Relaxed surfaces of Bi2S2Te (Pnma)

Miller indices refer to the conventional cell with roughly a = 11.7 Å, b = 4.1 Å, c = 11.7 Å. A slab's termination, or an adsorbate's site, needn't be the most stable one. Unless it was free, the lattice is the bulk crystal's, which may come from another functional.

A (311) slab (32 Bi, 32 S and 16 Te atoms), relaxed in r2SCAN+D4 with the first 39 atoms held:
80
Lattice="12.2214 0 0 -4.1833 16.7226 0 0 0 28.3673" pbc="T T F"
S 10.355 0.586 11.662
Bi 1.366 5.173 11.878
Bi 9.461 6.132 11.94
S 0.472 10.72 12.156
Bi 5.156 3.429 12.412
Bi -1.834 12.094 12.724
S 9.98 8.622 12.838
S 6.583 10.056 12.802
Te 7.563 13.73 12.779
Bi 4.687 15.351 12.822
Te 2.847 7.885 13.042
S 6.958 0.51 13.094
S 2.475 13.504 13.51
Te 6.586 6.129 13.562
Te 1.869 0.284 13.825
S 2.85 3.959 13.802
S -0.547 5.393 13.766
Bi 0.562 15.385 13.782
Bi 11.266 1.92 13.88
Bi 4.277 10.585 14.192
S 8.96 3.294 14.448
Bi -0.029 7.882 14.664
Bi 8.067 8.841 14.726
S -0.922 13.428 14.942
Bi 3.761 6.138 15.198
Bi -3.228 14.803 15.51
Bi 7.476 1.337 15.608
S 8.586 11.33 15.624
S 5.188 12.764 15.588
Te 6.169 16.438 15.565
Te 1.453 10.593 15.828
S 5.563 3.218 15.88
Te 5.191 8.838 16.348
S 1.08 16.213 16.296
Bi 3.351 1.371 16.568
Te 0.475 2.993 16.611
S 1.455 6.667 16.588
S -1.942 8.101 16.552
Bi 9.872 4.628 16.666
S 9.433 4.819 7.171
Te 5.456 2.362 7.336
S 0.999 4.12 7.512
Bi 7.269 4.942 8.43
Bi 11.113 3.845 8.931
S 7.583 14.782 8.883
Bi 2.663 2.806 9.009
Bi 6.339 0.949 9.652
S 7.925 7.224 10
S -0.792 6.127 10.149
Te 4.118 5.119 10.189
Bi 6.097 13.076 10.171
S 4.162 14.738 10.325
Te 7.958 3.223 10.714
Te -0.972 14.25 10.996
Bi -3.698 15.884 10.972
S 4.243 1.246 11.122
S 0.838 2.748 11.082
Bi 1.968 12.496 11.147
S 4.082 11.103 11.256
Bi 5.766 7.93 11.435
Bi 2.94 12.99 16.867
S 7.535 5.853 17.165
Bi 6.612 11.195 17.502
Bi -1.605 10.402 17.727
S -2.321 16.052 17.736
Bi 2.198 8.987 18.175
Bi 11.886 0.816 18.384
Te 8.988 2.339 18.415
S 4.037 5.749 18.408
Bi 5.887 4.023 18.51
Bi 1.952 4.081 19.043
S 3.706 2.187 19.126
S 8.52 10.167 19.205
Te 3.788 11.626 19.229
Bi 8.404 7.127 19.303
Te -1.108 5.922 19.513
S 0.024 9.317 19.471
S 0.272 2.274 20.495
Bi 10.003 3.625 20.846
Te 7.281 5.196 21.208
